Relaxed crystal structures

SrZrO3 (C2/c), relaxed in r2SCAN:
{"group": "C2/c", "cell": {"a": 10.96, "b": 10.536, "c": 6.217, "beta": 102.58}, "sites": [["Sr", "4e", 0, 0.9092, 0.25], ["Sr", "4e", 0, 0.2835, 0.25], ["Zr", "8f", 0.3023, 0.0905, 0.2102], ["O", "8f", 0.1206, 0.0997, 0.1423], ["O", "8f", 0.3768, 0.2374, 0.3627], ["O", "8f", 0.3569, 0.0546, 0.9228]]}

SrZrO3 (P63/mmc), relaxed in r2SCAN:
{"group": "P6_3/mmc", "cell": {"a": 3.726, "c": 13.039}, "sites": [["Sr", "2a", 0, 0, 0], ["Zr", "2c", "1/3", "2/3", 0.25], ["O", "2b", 0, 0, 0.25], ["O", "4f", "1/3", "2/3", 0.0981]]}

SrZrO3 (R-3m), relaxed in r2SCAN:
{"group": "R-3m", "cell": {"a": 16.685, "c": 7.419}, "sites": [["Sr", "18h", 0.1205, 0.8795, 0.7169], ["Zr", "18f", 0.4039, 0, 0], ["O", "18g", 0.2152, 0, 0.5], ["O", "18g", 0.3837, 0, 0.5], ["O", "18h", 0.1456, 0.8544, 0.1713]]}

SrZrO3 (P21/c), relaxed in r2SCAN:
{"group": "P2_1/c", "cell": {"a": 7.486, "b": 5.463, "c": 7.623, "beta": 100.85}, "sites": [["Sr", "4e", 0.162, 0.2124, 0.177], ["Zr", "4e", 0.3998, 0.749, 0.4083], ["O", "4e", 0.1545, 0.6052, 0.334], ["O", "4e", 0.3247, 0.0818, 0.4785], ["O", "4e", 0.4413, 0.5714, 0.6595]]}

SrZrO3 (C2221), relaxed in r2SCAN:
{"group": "C222_1", "cell": {"a": 5.918, "b": 10.238, "c": 9.837}, "sites": [["Sr", "4a", 0.0521, 0, 0], ["Sr", "4b", 0, 0.3654, 0.25], ["Zr", "8c", 0.9409, 0.3302, 0.6074], ["O", "4a", 0.63, 0, 0], ["O", "8c", 0.127, 0.2477, 0.4547], ["O", "4b", 0, 0.819, 0.25], ["O", "8c", 0.2098, 0.418, 0.7038]]}
